Relaxed structures: P-4m2 AlInP2(100) [zincblende (110)] on Fd-3m Ge(110)

1 cell of AlInP2(100) on 1 of Ge(110), with [010] along [1-10]; the film is strained by +0.0% and −0.5% in the plane and +0.3% along its normal. The learned potential PET-MAD placed the film on the substrate, for up to three pairs of terminations. DFT then relaxed up to 6 Å on each side of the interface, with the rest of the substrate held and the rest of the film rigid, and the same atoms of each slab alone.

The strained slab of P-4m2 AlInP2(100) [zincblende (110)] alone (5 Al, 5 In and 10 P atoms), relaxed in r2SCAN+rVV10:
20
Lattice="4.0008 0 0 0 5.658 0 0 0 32" pbc="T T F"
P 3.99 1.705 6.781
Al 1.988 0.685 7.459
In 3.995 3.123 8.913
P 1.994 4.661 9.083
P 3.99 1.623 11.003
Al 1.99 0.328 11.064
In 3.985 3.132 13.04
P 1.986 4.684 13.041
Al 1.986 0.305 15.046
P 3.988 1.59 15.047
In 3.985 3.132 17.052
P 1.986 4.684 17.053
Al 1.986 0.305 19.058
P 3.988 1.59 19.059
In 3.99 3.153 21.028
P 1.99 4.712 21.079
Al 1.994 0.332 23.123
P 3.994 1.618 23.073
In 3.988 3.557 24.641
P 1.99 4.885 25.219

The interface (5 Al, 22 Ge, 2 H, 5 In and 10 P atoms), relaxed in r2SCAN+rVV10:
44
Lattice="4.0008 0 0 0 5.658 0 0 0 56" pbc="T T F"
H 0.011 1.942 7.22
H 2.002 5.136 7.216
Ge 0.004 2.852 8.462
Ge 2.004 4.229 8.462
Ge 2.004 0.001 10.433
Ge 0.004 1.418 10.433
Ge 0.002 2.829 12.436
Ge 2.003 4.246 12.435
Ge 2 0 14.436
Ge 0 1.415 14.436
Ge 0 2.829 16.437
Ge 2 4.244 16.437
Ge 2 0 18.437
Ge 0 1.415 18.437
Ge 0 2.829 20.437
Ge 2 4.244 20.437
Ge 2 0 22.438
Ge 0 1.415 22.438
Ge 1.998 4.24 24.419
Ge 3.999 2.826 24.458
Ge 1.997 5.657 26.398
Ge 3.997 1.409 26.477
Ge 3.996 2.903 28.45
Ge 1.995 4.303 28.406
In 1.993 0.231 30.452
P 3.993 1.785 30.538
Al 3.991 3.136 32.515
P 1.99 4.417 32.515
In 1.989 0.294 34.519
P 3.989 1.836 34.516
Al 3.988 3.125 36.524
P 1.988 4.41 36.524
In 1.986 0.294 38.53
P 3.988 1.846 38.53
Al 3.988 3.125 40.536
P 1.988 4.41 40.536
In 1.986 0.294 42.542
P 3.988 1.846 42.542
Al 3.991 3.147 44.518
P 1.991 4.443 44.58
P 3.995 1.823 46.5
In 1.996 0.285 46.669
Al 3.989 3.505 48.124
P 1.991 4.526 48.802

The strained slab of P-4m2 AlInP2(100) [zincblende (110)] alone (5 Al, 5 In and 10 P atoms), relaxed in r2SCAN+rVV10:
20
Lattice="4.0008 0 0 0 5.658 0 0 0 32" pbc="T T F"
P 3.983 2.038 6.771
In 1.983 0.7 7.339
Al 3.984 3.127 8.869
P 1.983 4.425 8.919
P 3.983 1.867 10.924
In 1.983 0.311 10.954
Al 3.982 3.128 12.941
P 1.983 4.413 12.942
In 1.98 0.297 14.947
P 3.982 1.849 14.948
Al 3.982 3.128 16.953
P 1.983 4.413 16.954
In 1.98 0.297 18.959
P 3.982 1.849 18.96
Al 3.985 3.15 20.936
P 1.986 4.446 20.997
P 3.99 1.826 22.918
In 1.99 0.288 23.087
Al 3.983 3.508 24.541
P 1.985 4.529 25.219
